Relaxed surfaces of Te2Ca4Si (I-42d)

Miller indices refer to the conventional cell with roughly a = 9.3 Å, c = 9.6 Å. A slab's termination, or an adsorbate's site, needn't be the most stable one. Unless it was free, the lattice is the bulk crystal's, which may come from another functional.

A (100) slab (24 Ca, 6 Si and 12 Te atoms), relaxed in r2SCAN with the first 16 atoms held:
42
Lattice="9.2556 0 0 0 9.5379 0 0 0 28.9034" pbc="T T F"
Ca 8.654 0.387 12.138
Ca 5.23 1.997 12.138
Te 8.24 3.577 12.701
Te 5.643 8.346 12.701
Ca 5.23 5.156 13.265
Ca 8.654 6.766 13.265
Te 2.314 5.961 14
Ca 1.75 2.772 14.414
Ca 2.877 9.151 14.414
Si 0 0 15.015
Si 4.628 2.384 15.015
Ca 7.505 2.772 15.617
Ca 6.378 9.151 15.617
Te 6.942 5.961 16.031
Ca 4.026 5.156 16.766
Ca 0.602 6.766 16.766
Te 1.042 3.196 8.018
Te 3.584 8.727 8.02
Ca 2.315 5.961 8.192
Ca 0.658 0.113 8.78
Ca 3.969 2.272 8.78
Te 6.942 1.192 9.482
Ca 7.599 4.286 9.678
Ca 6.284 7.637 9.679
Si 4.573 4.935 10.235
Si 0.053 6.988 10.236
Ca 1.724 4.304 11.057
Ca 2.903 7.619 11.059
Te 2.313 1.193 11.519
Te 0.967 3.597 17.29
Te 3.614 8.435 17.291
Ca 0.716 0.55 17.78
Ca 4.193 2.006 18.172
Te 7.055 0.993 18.938
Ca 6.377 7.344 18.899
Ca 7.41 4.221 19.225
Si 4.596 5.019 19.597
Si 9.227 6.653 19.793
Ca 2.809 7.469 20.074
Ca 1.902 4.189 20.191
Te 2.174 1.063 20.672
Ca 8.827 9.116 21.118

A (001) slab (24 Ca, 6 Si and 12 Te atoms), relaxed in r2SCAN:
42
Lattice="9.2556 0 0 0 9.2556 0 0 0 29.3268" pbc="T T F"
Te 7.12 5.76 7.471
Ca 0.603 6.678 8.337
Ca 8.314 2.998 8.383
Si 0.016 0.235 8.985
Ca 6.594 8.556 8.995
Ca 2.745 0.611 9.364
Te 5.422 2.248 9.685
Te 3.647 6.984 9.719
Ca 6.399 5.228 10.523
Ca 2.978 4.139 10.797
Si 0.064 4.652 11.004
Ca 8.741 1.779 11.492
Ca 0.586 7.565 11.539
Te 6.923 8.25 12.286
Te 2.349 1.025 12.428
Ca 5.277 1.769 13.032
Ca 4.034 7.496 13.038
Si 4.626 4.635 13.393
Ca 1.739 4.033 13.84
Ca 7.468 5.246 13.812
Te 8.213 2.314 14.663
Te 0.997 6.942 14.663
Ca 1.739 0.595 15.487
Ca 7.468 8.637 15.515
Si 4.626 9.248 15.934
Ca 5.277 2.859 16.295
Ca 4.034 6.387 16.289
Te 2.349 3.602 16.899
Te 6.923 5.634 17.04
Ca 8.741 2.849 17.835
Ca 0.586 6.319 17.788
Si 0.064 9.232 18.323
Ca 2.978 0.489 18.53
Ca 6.399 8.655 18.804
Te 5.422 2.379 19.642
Te 3.647 6.9 19.608
Ca 2.745 4.017 19.963
Si 0.016 4.393 20.341
Ca 6.594 5.328 20.332
Ca 8.314 1.63 20.944
Ca 0.603 7.205 20.989
Te 7.12 8.124 21.856

A (100) slab (24 Ca, 6 Si and 12 Te atoms), relaxed in r2SCAN with the first 17 atoms held:
42
Lattice="9.2556 0 0 0 9.5379 0 0 0 28.4894" pbc="T T F"
Te 6.942 1.192 11.724
Ca 7.505 4.382 12.138
Ca 6.378 7.541 12.138
Si 4.628 4.769 12.74
Si 0 7.153 12.74
Ca 1.75 4.382 13.341
Ca 2.877 7.541 13.341
Te 2.314 1.192 13.755
Ca 8.654 0.387 14.49
Ca 5.23 1.997 14.49
Te 8.24 3.577 15.053
Te 5.643 8.346 15.053
Ca 5.23 5.156 15.617
Ca 8.654 6.766 15.617
Te 2.314 5.961 16.352
Ca 1.75 2.772 16.766
Ca 2.877 9.151 16.766
Ca 1.785 2.679 7.666
Ca 2.842 9.243 7.666
Si 0.075 0.318 8.157
Si 4.553 2.066 8.157
Ca 7.372 2.809 8.659
Ca 6.512 9.113 8.659
Te 6.942 5.961 9.071
Ca 4.154 5.031 9.865
Ca 0.474 6.891 9.865
Te 1.054 3.789 10.37
Te 3.574 8.133 10.37
Ca 0.609 0.516 11.013
Ca 4.019 1.868 11.013
Si 4.618 2.394 17.319
Si 0.01 9.529 17.319
Ca 7.421 2.845 18.123
Ca 6.462 9.077 18.123
Te 6.942 5.961 18.363
Ca 4.012 5.154 18.938
Ca 0.616 6.768 18.938
Te 1.455 3.701 19.946
Te 3.173 8.221 19.946
Ca 0.524 0.735 20.03
Ca 4.104 1.65 20.03
Te 6.942 1.192 20.82

A (101) slab (32 Ca, 8 Si and 16 Te atoms), relaxed in r2SCAN with the first 18 atoms held:
56
Lattice="8.0979 0 0 2.4809 15.1905 0 0 0 28.3045" pbc="T T F"
Ca 6.722 7.331 12.335
Ca 3.914 14.926 12.335
Ca 2.673 7.284 12.363
Ca 7.963 14.88 12.363
Te 5.002 4.976 13.423
Te 2.193 12.571 13.423
Ca 2.441 3.206 13.457
Ca 7.731 10.801 13.457
Te 7.567 1.608 14.152
Te 4.758 9.203 14.152
Ca 8.035 4.95 14.848
Ca 5.226 12.545 14.848
Te 3.518 0.37 14.881
Te 8.807 7.965 14.881
Ca 3.682 6.582 15.942
Ca 8.971 14.177 15.942
Ca 5.13 2.8 15.969
Ca 2.321 10.396 15.969
Te 2.005 5.617 7.477
Te 3.552 11.478 8.195
Te 6.237 3.924 8.329
Ca 2.964 8.424 8.32
Ca 5.695 1.07 8.543
Ca 1.019 3.03 9.214
Ca 7.719 6.418 9.271
Ca 4.71 14.024 9.322
Ca 6.311 10.291 9.358
Ca 3.838 5.14 9.924
Si 7.775 0.213 10.119
Ca 9.285 12.604 10.147
Si 4.996 7.889 10.182
Te 3.557 1.703 10.69
Te 9.001 9.371 10.684
Ca 6.74 3.118 11.53
Ca 3.948 10.568 11.489
Si 6.226 12.586 11.514
Si 0.878 5.02 11.697
Si 2.188 4.097 16.631
Ca 1.093 1.385 16.772
Ca 6.412 8.859 16.82
Si 7.424 11.751 16.764
Te 3.422 13.154 17.53
Te 6.27 5.582 17.67
Si 3.383 8.947 18.143
Ca 6.438 14.636 18.106
Si 6.243 1.347 18.18
Ca 1.202 6.917 18.462
Ca 5.249 11.033 18.898
Ca 9.268 10.804 18.968
Ca 3.932 3.423 19.056
Ca 8.333 3.529 19.13
Ca 10.185 14.855 19.766
Te 2.169 1.079 20.023
Ca 4.653 7.218 19.985
Te 7.234 8.926 20.106
Te 2.33 5.352 20.858

A (103) slab (32 Ca, 8 Si and 16 Te atoms), relaxed in r2SCAN with the first 25 atoms held:
56
Lattice="9.2556 0 0 4.6278 14.6796 0 0 0 27.3941" pbc="T T F"
Si 4.628 3.873 11.818
Te 6.942 0.07 11.864
Ca 1.75 4.568 11.988
Ca 7.505 9.468 12.008
Ca 4.026 11.872 12.001
Te 8.24 6.449 12.194
Ca 4.026 1.026 12.386
Ca 7.505 3.43 12.379
Ca 11.006 8.33 12.399
Te 6.942 12.828 12.524
Si 4.628 9.025 12.569
Ca 9.857 12.395 13.524
Te 1.016 2.072 13.697
Ca 5.23 6.429 13.87
Si 9.256 9.799 14.825
Te 2.314 5.996 14.871
Ca 7.505 0.714 15.015
Ca 4.026 3.118 15.008
Ca 6.378 10.494 14.995
Te 12.868 12.375 15.2
Ca 8.654 6.952 15.393
Ca 12.133 9.356 15.386
Ca 6.378 14.256 15.406
Te 6.942 4.075 15.53
Si 4.628 0.271 15.576
Ca 0.752 0.553 7.711
Te 3.868 0.494 8.668
Te 6.883 8.633 8.779
Si 4.633 12.785 8.979
Ca 2.873 3.582 9.117
Ca 8.778 6.019 9.146
Ca 11.148 13.295 9.144
Te 2.444 6.76 9.327
Ca 3.975 9.762 9.347
Ca 7.315 11.974 9.366
Si 9.246 3.021 9.479
Ca 6.358 2.306 9.583
Te 10.209 10.813 10.541
Ca 5.234 6.663 10.613
Ca 0.565 0.461 10.988
Ca 9.837 3.717 16.422
Te 5.626 7.947 16.693
Ca 9.865 12.305 17.02
Si 9.464 1.156 17.763
Te 6.878 11.938 17.835
Ca 6.491 1.669 18.056
Ca 2.715 6.817 18.083
Ca 8.607 9.052 18.051
Ca 6.518 5.51 18.242
Ca 3.116 0.376 18.38
Si 9.259 6.013 18.37
Te 3.892 3.738 18.54
Te 11.566 9.951 18.461
Ca 13.226 13.006 18.47
Ca 10.123 3.517 19.614
Te 10.416 13.939 19.664
